Relaxed surfaces of NLa3I3 (I4132)

Miller indices refer to the conventional cell with roughly a = 11.9 Å. A slab's termination, or an adsorbate's site, needn't be the most stable one. Unless it was free, the lattice is the bulk crystal's, which may come from another functional.

A (510) slab (60 I, 60 La and 20 N atoms), relaxed in r2SCAN+rVV10 with the first 62 atoms held:
140
Lattice="11.9106 0 0 -5.9553 30.3661 0 0 0 29.3117" pbc="T T F"
I -1.664 15.355 12.148
I 4.291 30.194 12.08
I -1.314 30.332 12.286
La 1.489 14.795 12.373
I 7.444 2.782 12.492
I 1.314 18.137 12.526
N 1.489 2.92 12.698
I 7.619 17.931 12.664
La 4.137 3.243 12.763
La 10.752 2.855 13.021
La 7.114 21.087 12.958
I 10.422 6.046 13.144
La 4.466 18.362 13.086
La 1.819 5.516 13.217
N 4.466 5.84 13.282
N 4.466 21.023 13.282
La 1.819 21.346 13.347
I -1.489 20.816 13.419
La 4.466 8.501 13.478
La -1.159 24.007 13.542
La 7.114 5.775 13.605
La 4.137 23.619 13.801
I 7.619 8.931 13.9
N 1.489 23.942 13.866
I 1.314 8.725 14.038
I -4.466 24.08 14.072
La 1.489 12.067 14.191
I 4.642 26.897 14.278
I -1.664 11.507 14.415
I -1.664 27.034 14.484
I 4.642 11.645 14.622
La 1.489 26.474 14.709
I 7.444 14.462 14.828
I 1.314 29.816 14.862
N 1.489 14.599 15.034
I -4.291 29.61 14.999
La 4.137 14.923 15.098
La 1.159 2.401 15.294
La -1.159 14.534 15.357
La 4.466 30.041 15.422
I -1.489 17.725 15.48
N 10.422 2.336 15.618
La 1.819 17.195 15.553
N 4.466 17.519 15.618
La 7.774 2.659 15.682
I 4.466 2.13 15.755
La 4.466 20.18 15.814
La 4.796 5.32 15.878
La 7.114 17.454 15.941
La 10.092 4.932 16.137
N 7.444 5.256 16.202
I 7.619 20.611 16.236
I 1.489 5.393 16.408
I 1.314 20.404 16.373
La 1.489 23.747 16.527
I -1.314 8.21 16.614
I 4.291 8.347 16.82
I -1.664 23.187 16.751
La 7.444 7.787 17.044
I 4.642 23.324 16.957
I 7.269 11.13 17.198
I -4.466 26.141 17.163
I 1.455 9.766 7.556
I 4.303 13.089 7.943
La -1.909 10.57 8.241
I 7.506 16.038 8.201
La 4.645 9.923 8.715
N 7.761 10.546 8.677
La 7.363 12.717 8.952
N -1.832 12.765 9.003
La -1.446 14.995 8.988
I 1.614 15.828 9.052
I -1.437 18.923 9.102
La 1.353 12.612 9.214
I 4.504 3.429 9.455
I 4.361 18.683 9.547
La 7.43 19.507 9.814
I 1.239 6.411 9.934
I 1.504 21.523 9.911
I 7.504 6.276 10.085
La 1.463 3.285 10.442
N 7.64 21.671 10.494
La -1.692 22.056 10.54
I 4.471 24.794 10.581
I -4.475 27.562 10.642
La 7.063 9.431 10.746
La 4.393 6.435 10.893
N 4.445 9.242 10.908
La 4.61 21.573 10.929
La -4.238 24.076 10.936
I -1.499 9.097 10.998
La 1.838 9.566 10.983
N -1.683 24.46 11.058
La -1.459 26.732 11.277
I 1.607 27.529 11.279
La -1.04 12.288 11.432
La 4.142 12.018 11.45
La 1.352 24.351 11.486
N 1.54 12.207 11.622
I 4.679 15.265 11.843
I 7.484 12.346 11.997
La 1.464 0.541 12.105
N 1.532 26.328 17.277
La 1.337 14.186 17.415
La -1.059 26.252 17.48
La 4.146 26.565 17.484
I 1.563 11.009 17.634
La -1.512 11.838 17.605
N -1.722 14.108 17.848
La 7.64 14.499 17.946
La 1.828 28.991 17.913
I -1.512 29.434 17.862
La 4.603 16.98 17.971
N 4.445 29.305 18.003
La 10.378 1.684 18.171
La -4.855 29.128 18.237
I 4.447 13.759 18.338
La -1.708 16.504 18.368
N 7.641 16.903 18.418
La 7.509 4.915 18.499
I 1.645 1.922 18.62
I 7.19 1.762 18.893
I 1.497 17.019 18.985
La 7.428 19.064 19.088
I 4.469 5.016 19.232
I 4.352 19.882 19.332
I 10.606 4.779 19.384
La 1.318 25.933 19.673
I -1.438 19.629 19.81
I 1.598 22.711 19.852
La -1.449 23.56 19.906
N -1.764 25.81 19.991
La -4.496 25.885 20.187
N -4.1 28.052 20.285
La 4.58 28.651 20.287
I 7.49 22.505 20.633
La -1.852 28.061 20.665
I 4.288 25.428 20.86
I 1.422 28.778 21.321
I 10.692 1.162 21.502

A (111) slab (36 I, 36 La and 12 N atoms), relaxed in r2SCAN+rVV10 with the first 40 atoms held:
84
Lattice="16.8441 0 0 8.422 14.5874 0 0 0 29.7978" pbc="T T F"
La 6.55 3.512 12.799
La 10.528 3.916 12.799
La 8.189 7.159 12.799
La 4.678 0 13.18
La 7.956 0 13.18
La 14.505 4.051 13.18
La 12.866 6.89 13.18
La 4.444 7.698 13.18
La 6.083 10.537 13.18
La 16.611 7.428 13.561
La 18.95 10.671 13.561
La 14.972 11.075 13.561
I 16.968 2.36 14.697
I 10.404 13.3 14.697
I 23.161 13.515 14.697
I 12.509 2.217 14.899
I 4.087 2.646 14.899
I 19.073 5.863 14.899
N 14.739 6.078 14.899
I 8.67 9.725 14.899
I 12.385 9.725 14.899
N 16.844 9.725 14.899
N 21.055 9.725 14.899
N 14.739 13.372 14.899
I 19.073 13.586 14.899
I 8.546 2.503 15.101
I 6.317 5.935 15.101
I 10.404 6.15 15.101
La 14.972 8.375 16.237
La 18.95 8.779 16.237
La 16.611 12.021 16.237
La 6.083 0.812 16.618
La 13.1 4.862 16.618
La 16.378 4.862 16.618
La 6.083 8.913 16.618
La 21.288 11.752 16.618
La 12.866 12.56 16.618
La 2.106 0.946 16.999
La 14.972 1.35 16.999
La 8.189 12.291 16.999
I 6.872 7.803 7.599
La 7.546 5.238 9.67
La 6.793 1.272 9.962
La 5.128 8.837 10.064
I 12.668 13.648 10.139
N 6.997 3.365 10.466
I 4.388 5.56 10.534
I 10.45 6.709 10.526
I 10.072 1.33 10.795
I 21.248 11.961 10.844
I 18.79 8.53 11.132
I 16.867 12.171 11.13
I 16.737 5.012 11.204
I 14.603 8.749 11.213
N 6.402 8.478 11.804
N 6.341 1.189 12.148
N 12.522 4.777 12.575
N 23.156 11.19 18.141
N 14.943 3.516 18.162
N 12.419 14.473 18.182
N 8.417 14.564 18.415
I 6.39 3.52 18.505
I 10.581 3.812 18.464
I 19.065 3.913 18.496
I 4.199 7.201 18.536
I 10.699 10.643 18.48
I 20.74 14.577 18.474
I 12.641 7.361 18.568
I 16.909 14.535 18.558
I 17.018 7.414 18.673
I 14.767 10.735 18.674
I 18.792 10.995 18.695
La 16.7 2.123 19.738
La 14.827 5.351 19.68
La 7.772 10.052 19.69
La 21.718 10.099 19.69
La 23.467 13.417 19.723
La 10.336 13.604 19.729
La 14.072 13.665 19.673
La 4.175 1.697 19.79
La 13.259 2.8 19.762
I 14.618 1.042 22.136
I 1.971 1.33 22.146
I 8.542 12.077 22.075

A (111) slab (60 I, 60 La and 20 N atoms), relaxed in r2SCAN+rVV10 with the first 40 atoms held:
140
Lattice="16.8441 0 0 8.422 14.5874 0 0 0 36.6744" pbc="T T F"
La 14.972 8.375 16.237
La 18.95 8.779 16.237
La 16.611 12.021 16.237
La 6.083 0.812 16.618
La 13.1 4.862 16.618
La 16.378 4.862 16.618
La 6.083 8.913 16.618
La 21.288 11.752 16.618
La 12.866 12.56 16.618
La 2.106 0.946 16.999
La 14.972 1.35 16.999
La 8.189 12.291 16.999
I 10.404 3.575 18.135
I 6.317 3.79 18.135
I 8.546 7.222 18.135
N 0 0 18.337
N 4.211 0 18.337
I 8.67 0 18.337
I 12.385 0 18.337
N 14.739 3.647 18.337
I 2.229 3.861 18.337
I 4.087 7.079 18.337
I 12.509 7.508 18.337
I 10.651 10.726 18.337
N 6.317 10.941 18.337
I 16.968 7.365 18.54
I 14.739 10.797 18.54
I 18.826 11.012 18.54
La 16.611 2.297 19.675
La 23.394 13.237 19.675
La 10.528 13.641 19.675
La 4.444 2.027 20.056
La 12.866 2.835 20.056
La 14.505 5.674 20.056
La 7.956 9.725 20.056
La 21.522 9.725 20.056
La 14.505 13.776 20.056
La 8.189 2.566 20.437
La 10.528 5.809 20.437
La 6.55 6.213 20.437
I 7.197 7.595 8.146
La 7.852 4.557 9.551
La 6.822 0.7 10.117
I 10.044 1.951 10.109
La 21.894 8.988 10.106
N 6.692 2.903 10.239
I 12.947 12.763 10.593
I 10.433 6.834 10.669
I 4.743 5.686 10.812
I 18.798 8.584 10.998
I 14.741 8.747 11.031
I 21.195 12.074 10.958
I 17.036 12.325 11.042
I 16.931 5.003 11.251
N 6.133 8.79 11.921
N 6.42 0.874 12.295
La 6.279 3.246 12.499
La 10.854 4.072 12.58
N 12.798 4.952 12.592
La 7.768 7.402 12.576
La 13.029 7.121 13.22
La 14.754 4.136 13.363
La 16.733 7.574 13.438
La 20.951 7.825 13.44
La 13.069 14.324 13.384
La 18.852 10.735 13.471
La 22.705 10.683 13.47
La 15.115 10.939 13.451
La 16.539 14.336 13.513
I 10.292 13.255 14.625
I 23.202 13.628 14.622
I 17.055 2.263 14.66
I 8.652 9.729 14.747
I 12.528 2.223 14.781
I 4.034 2.558 14.801
N 14.808 6.168 14.779
I 12.402 9.86 14.808
N 14.76 13.347 14.837
I 8.517 2.614 14.853
I 18.987 5.799 14.876
I 6.243 5.911 14.931
I 10.388 6.215 14.921
N 16.869 9.768 14.881
I 19.234 13.56 14.933
N 20.924 9.82 14.957
I 18.866 8.413 21.516
I 14.685 8.628 21.527
I 16.96 12.121 21.524
N 6.327 1.246 21.75
N 6.339 8.47 21.748
I 10.718 1.081 21.813
I 3.997 4.768 21.791
I 17.099 4.815 21.783
N 8.423 4.853 21.82
N 12.588 4.88 21.78
I 10.543 8.75 21.785
I 12.487 11.94 21.77
I 20.934 12.395 21.77
I 1.95 1.302 22.037
I 8.576 12.254 22.026
I 14.777 1.069 22.068
La 6.588 3.479 23.199
La 10.513 3.973 23.208
La 8.145 7.141 23.205
La 14.335 4.102 23.268
La 4.686 0.067 23.37
La 8.07 0.058 23.43
La 4.44 7.555 23.431
La 6.139 10.495 23.354
La 12.707 7.007 23.464
La 16.639 7.399 23.741
La 18.937 10.689 23.766
La 14.94 11.065 23.765
N 14.688 6.357 24.849
N 20.833 9.572 24.923
N 14.971 13.251 24.935
N 16.827 9.684 25.162
I 19.087 5.708 25.286
I 12.291 9.757 25.324
I 19.099 13.639 25.342
I 12.738 2.377 25.434
I 8.452 9.693 25.436
I 23.23 13.177 25.378
I 10.648 13.558 25.385
I 4.24 2.462 25.472
I 8.68 2.546 25.614
I 6.31 5.812 25.619
I 10.301 6.194 25.656
La 16.111 5.188 26.424
La 6.478 0.453 26.49
La 13.253 5.334 26.486
La 15.042 8.523 26.478
La 18.733 8.692 26.485
La 5.596 8.766 26.472
La 16.728 11.802 26.528
La 20.991 11.353 26.587
La 13.341 12.518 26.603
I 16.969 7.147 28.826
I 14.654 10.69 28.938
I 18.803 10.964 28.948

A (211) slab (36 I, 36 La and 12 N atoms), relaxed in r2SCAN+rVV10 with the first 49 atoms held:
84
Lattice="10.3148 0 0 0 16.8441 0 0 0 32.8732" pbc="T T F"
La 7.736 0.233 12.493
I 2.579 8.298 12.682
La 7.355 12.4 12.762
I 2.376 12.757 12.826
La 8.117 3.978 13.032
I 2.781 4.335 12.969
I 2.579 16.72 13.112
La 7.736 8.655 13.301
La 0.479 2.339 13.978
I 5.815 6.193 14.041
N 6.017 10.528 14.113
I 5.815 2.106 14.256
I 6.017 14.862 14.327
La 0.479 6.317 14.382
La 0.86 10.294 14.517
N 9.455 4.211 15.328
N 9.455 8.422 15.328
La 4.298 8.889 15.328
La 4.298 12.167 15.328
I 9.455 12.881 15.328
I 9.455 16.596 15.328
La 7.736 10.294 16.14
La 8.117 6.317 16.275
I 2.579 14.862 16.329
I 2.781 2.106 16.401
N 2.579 10.528 16.544
I 2.781 6.193 16.615
La 8.117 2.339 16.679
La 0.86 8.655 17.356
I 6.017 16.72 17.545
La 0.479 3.978 17.625
I 5.815 4.335 17.688
I 6.219 12.757 17.831
La 1.24 12.4 17.894
I 6.017 8.298 17.974
La 0.86 0.233 18.164
La 3.917 10.761 18.84
I 9.253 14.615 18.904
N 9.455 2.106 18.975
I 9.253 10.528 19.118
I 9.455 6.44 19.19
La 3.917 14.739 19.244
La 4.298 1.872 19.379
N 2.579 0 20.191
La 7.736 0.467 20.191
La 7.736 3.744 20.191
I 2.579 4.459 20.191
I 2.579 8.174 20.191
N 2.579 12.633 20.191
I 9.198 16.628 7.672
I 9.599 4.055 7.761
La 4.071 0.461 8.424
I 2.451 14.612 8.83
La 6.994 15.262 9.571
N 2.726 1.498 9.734
La 7.893 2.035 9.691
N 5.806 0.39 10.136
I 5.917 4.527 10.206
La 0.742 0.339 10.477
La 0.718 3.612 10.598
I 9.453 6.447 11.345
N 5.634 12.669 11.288
La 4.355 1.96 11.428
I 9.565 10.474 11.367
La 4.574 14.622 11.381
I 9.519 14.518 11.462
N 9.391 2.106 11.645
La 4.624 10.692 12.019
La 0.786 1.914 21.1
La 1.269 10.963 21.124
La 1.262 14.939 21.15
N 5.986 1.986 21.334
I 5.854 10.387 21.576
I 6.288 14.557 21.565
I 6.083 6.235 21.667
La 3.82 12.679 22.221
La 4.161 0.077 22.295
La 4.602 3.603 22.437
I 9.601 4.388 22.805
I 9.427 16.577 22.971
La 7.386 2.107 23.292
I 2.336 2.095 24.111
I 2.453 14.783 24.214
I 5.878 0.14 25.188

A (211) slab (60 I, 60 La and 20 N atoms), relaxed in r2SCAN+rVV10 with the first 49 atoms held:
140
Lattice="10.3148 0 0 0 16.8441 0 0 0 42.5982" pbc="T T F"
La 0.86 8.655 17.356
I 6.017 16.72 17.545
La 0.479 3.978 17.625
I 5.815 4.335 17.688
I 6.219 12.757 17.831
La 1.24 12.4 17.894
I 6.017 8.298 17.974
La 0.86 0.233 18.164
La 3.917 10.761 18.84
I 9.253 14.615 18.904
N 9.455 2.106 18.975
I 9.253 10.528 19.118
I 9.455 6.44 19.19
La 3.917 14.739 19.244
La 4.298 1.872 19.379
N 2.579 0 20.191
La 7.736 0.467 20.191
La 7.736 3.744 20.191
I 2.579 4.459 20.191
I 2.579 8.174 20.191
N 2.579 12.633 20.191
La 0.86 1.872 21.002
La 1.24 14.739 21.137
I 6.017 6.44 21.192
I 6.219 10.528 21.263
N 6.017 2.106 21.406
La 1.24 10.761 21.541
I 6.219 14.615 21.478
La 4.298 0.233 22.218
I 9.455 8.298 22.407
La 3.917 12.4 22.487
I 9.253 12.757 22.55
I 9.658 4.335 22.694
La 4.679 3.978 22.757
I 9.455 16.72 22.837
La 4.298 8.655 23.026
La 7.355 2.339 23.703
I 2.376 6.193 23.766
N 2.579 10.528 23.838
I 2.376 2.106 23.981
La 7.355 6.317 24.107
I 2.579 14.862 24.052
La 7.736 10.294 24.242
N 6.017 4.211 25.053
N 6.017 8.422 25.053
La 0.86 8.889 25.053
La 0.86 12.167 25.053
I 6.017 12.881 25.053
I 6.017 16.596 25.053
I 9.626 4.094 7.739
I 9.2 16.695 7.676
La 4.12 0.418 8.503
I 2.395 14.618 8.909
La 7.063 15.356 9.644
La 7.912 2.114 9.709
N 2.767 1.491 9.79
N 5.862 0.459 10.217
I 5.884 4.561 10.199
La 0.753 0.376 10.478
La 0.727 3.656 10.593
I 9.47 6.487 11.232
I 9.519 10.48 11.302
La 4.624 14.571 11.4
La 4.376 1.979 11.493
N 5.747 12.651 11.451
I 9.506 14.613 11.6
N 9.419 2.188 11.666
La 4.696 10.7 12.046
I 2.556 8.255 12.473
La 7.8 0.405 12.56
I 2.314 12.718 12.754
La 8.11 4.122 13.014
I 2.763 4.392 12.953
La 7.49 12.364 12.969
I 2.549 16.693 13.099
La 8.003 8.549 13.4
La 0.451 2.389 14.017
I 5.807 6.288 13.957
N 6.067 10.53 13.958
I 5.867 2.22 14.349
La 0.472 6.29 14.299
I 5.994 14.88 14.314
La 0.855 10.264 14.446
N 9.46 4.236 15.326
N 9.492 8.392 15.312
La 4.214 8.9 15.316
I 9.447 16.603 15.323
I 9.545 12.885 15.394
La 4.115 12.169 15.456
La 7.779 10.282 16.148
La 8.117 6.258 16.257
I 2.572 14.884 16.333
I 2.781 2.104 16.396
N 2.546 10.494 16.546
I 2.76 6.192 16.572
La 8.133 2.333 16.728
La 4.29 10.269 25.888
La 4.678 6.328 26.031
I 9.464 14.88 26.075
I 9.648 2.138 26.154
N 9.468 10.509 26.241
La 4.705 2.41 26.312
I 9.659 6.235 26.367
La 7.731 8.687 27.145
La 7.366 4.071 27.331
I 2.641 16.779 27.284
I 2.376 4.283 27.5
La 8.075 12.378 27.516
I 2.801 12.754 27.545
I 2.567 8.222 27.764
La 7.658 0.315 27.883
La 0.514 10.679 28.446
N 6.06 2.117 28.636
I 5.83 14.6 28.649
I 5.701 10.533 28.942
La 0.571 14.744 28.934
I 5.997 6.545 28.998
La 0.764 1.749 29.153
N 9.465 12.816 29.628
La 4.575 3.769 29.768
La 4.368 0.444 29.942
I 9.541 4.469 29.936
N 9.403 16.73 29.89
I 9.37 8.327 30.111
La 7.725 1.856 30.83
La 8.178 11.188 30.789
La 8.134 14.898 30.852
N 2.593 1.999 31.157
I 2.414 10.329 31.254
I 2.874 14.513 31.347
La 0.315 12.601 31.774
La 0.649 16.789 32.007
I 2.921 5.703 32.184
La 0.953 3.296 32.37
I 6.558 4.549 32.365
I 5.922 16.549 32.718
La 4.23 2.458 32.885
I 8.931 1.807 33.899
I 9.37 14.637 33.93
I 2.239 1.105 34.872
